Relaxed point defects in Ti9Mo6N14 (P63/mcm)

Each is one defect in a periodic cell, named by the atoms that it adds and removes. Nearby atoms may have rearranged, and its site needn't be the most stable one. Unless it was free, the lattice is the bulk crystal's, which may come from another functional.

One N vacancy (Mo36N83Ti54), relaxed in r2SCAN:
173
Lattice="-7.6725 -4.4297 0 7.6725 -4.4297 0 0 0 25.5284" pbc="T T T"
Ti -2.557 -7.373 0.018
Ti 2.549 -7.387 0.018
Ti 0 -5.906 0.021
Ti -2.561 -4.432 0.012
Ti 2.557 -4.426 0.012
Ti 0.008 -2.959 0.018
Ti 0.004 -0.002 0.012
N -0.849 -7.386 1.264
N -3.409 -5.911 1.274
N 1.706 -5.901 1.264
N -5.964 -4.427 1.274
N -0.857 -4.431 1.264
N 4.27 -4.431 1.27
N 1.701 -2.952 1.274
N -3.412 -2.946 1.27
N -0.858 -1.482 1.27
Ti 3.388 -5.897 2.438
Ti -4.242 -4.431 2.447
Ti 5.986 -4.416 2.438
Ti -1.702 -2.977 2.438
Ti 3.399 -2.971 2.447
Ti 0.843 -1.458 2.447
Ti 0.851 -7.36 2.479
Ti -1.685 -5.916 2.479
Ti 0.834 -4.443 2.479
N -5.108 -2.959 3.708
N 5.107 -2.957 3.708
N 0.001 -2.944 3.708
N -2.557 -1.477 3.699
N 2.557 -1.477 3.713
N 0.001 -8.855 3.773
N -2.554 -4.433 3.773
N 2.553 -4.432 3.773
Mo -0.854 -7.384 4.967
Mo -3.408 -5.908 5.021
Mo 1.707 -5.908 4.967
Mo -5.967 -4.427 5.021
Mo -0.852 -4.428 4.967
Mo 4.273 -4.426 5.012
Mo 1.702 -2.954 5.021
Mo -3.418 -2.946 5.012
Mo -0.854 -1.487 5.012
N 0 -5.906 6.254
N -2.57 -7.368 6.39
N -5.122 -2.972 6.39
N 0.02 -2.95 6.39
N -2.557 -1.477 6.379
N 2.557 -1.477 6.381
Mo -0.861 -7.369 7.73
Mo 1.697 -5.921 7.73
Mo -0.836 -4.429 7.73
Mo 4.272 -4.43 7.743
Mo -3.414 -2.945 7.743
Mo -0.858 -1.484 7.743
Mo -3.409 -5.911 7.751
Mo -5.964 -4.427 7.751
Mo 1.701 -2.952 7.751
N -0.006 -8.855 8.987
N 0 -5.906 9.029
N -2.55 -4.427 8.987
N 2.556 -4.437 8.987
N 2.559 -7.381 9.06
N -0.003 -2.953 9.06
N 5.116 -2.956 9.06
N -2.557 -1.477 9.055
N 2.557 -1.477 9.054
Ti 0.849 -7.381 10.329
Ti -1.702 -5.904 10.329
Ti 3.407 -5.899 10.334
Ti -4.257 -4.431 10.339
Ti 0.853 -4.433 10.329
Ti 5.975 -4.43 10.334
Ti -1.709 -2.959 10.334
Ti 3.406 -2.957 10.339
Ti 0.851 -1.471 10.339
N -0.854 -7.38 11.509
N -3.41 -5.909 11.509
N 1.704 -5.909 11.509
N -5.965 -4.429 11.509
N -0.849 -4.43 11.509
N 4.267 -4.43 11.511
N 1.703 -2.952 11.509
N -3.412 -2.949 11.511
N -0.855 -1.48 11.511
Ti 0 -5.906 12.763
Ti -7.672 -4.429 12.763
Ti -2.557 -4.43 12.763
Ti 2.557 -4.43 12.763
Ti -5.115 -2.955 12.759
Ti 0.002 -2.953 12.759
Ti 5.114 -2.952 12.759
Ti -2.557 -1.477 12.764
Ti 2.557 -1.477 12.766
N 0.855 -7.379 14.014
N -1.703 -5.91 14.014
N 3.411 -5.909 14.015
N -4.266 -4.429 14.014
N 0.848 -4.429 14.014
N 5.964 -4.429 14.015
N -1.703 -2.95 14.015
N 3.412 -2.951 14.014
N 0.853 -1.48 14.014
Ti -0.851 -7.386 15.188
Ti -3.408 -5.903 15.188
Ti 1.707 -5.903 15.188
Ti -5.972 -4.43 15.188
Ti -0.856 -4.429 15.188
Ti 4.259 -4.429 15.189
Ti -3.409 -2.956 15.189
Ti 1.707 -2.957 15.188
Ti -0.85 -1.474 15.189
N -2.557 -7.382 16.472
N 0 -5.906 16.472
N -2.557 -4.43 16.535
N 2.557 -4.43 16.535
N -5.116 -2.953 16.472
N 0.001 -2.954 16.472
N -2.557 -1.477 16.471
N 2.557 -1.477 16.472
N 0 0 16.535
Mo 0.855 -7.379 17.785
Mo -1.702 -5.91 17.785
Mo 3.413 -5.911 17.784
Mo -4.268 -4.43 17.784
Mo 0.848 -4.43 17.785
Mo 5.962 -4.43 17.784
Mo -1.702 -2.948 17.784
Mo 3.413 -2.948 17.784
Mo 0.855 -1.481 17.784
N 0 -5.906 19.154
N -5.116 -2.953 19.153
N 0 -2.954 19.153
N 5.116 -2.953 19.153
N -2.557 -1.477 19.153
N 2.557 -1.477 19.153
Mo 0.855 -7.376 20.521
Mo -1.701 -5.912 20.521
Mo 3.413 -5.912 20.518
Mo -4.269 -4.428 20.52
Mo 0.845 -4.431 20.521
Mo 5.961 -4.43 20.518
Mo -1.702 -2.947 20.518
Mo 3.414 -2.948 20.52
Mo 0.855 -1.483 20.52
N 0 -5.906 21.837
N -7.672 -4.429 21.767
N -2.557 -4.431 21.767
N 2.556 -4.429 21.767
N -5.114 -2.952 21.832
N -0.001 -2.953 21.832
N 5.115 -2.954 21.832
N -2.557 -1.477 21.835
N 2.557 -1.477 21.831
Ti -0.851 -7.394 23.119
Ti -3.415 -5.906 23.125
Ti 1.714 -5.899 23.119
Ti -5.965 -4.434 23.125
Ti -0.863 -4.425 23.119
Ti 4.257 -4.425 23.116
Ti -3.411 -2.961 23.116
Ti 1.708 -2.949 23.125
Ti -0.846 -1.474 23.116
N 0.852 -7.375 24.286
N -1.698 -5.91 24.286
N 3.406 -5.911 24.292
N -4.262 -4.424 24.295
N 0.846 -4.434 24.286
N 5.965 -4.424 24.292
N -1.699 -2.954 24.292
N 3.415 -2.956 24.295
N 0.848 -1.479 24.295
Ti -2.557 -1.477 25.525
Ti 2.557 -1.477 25.496
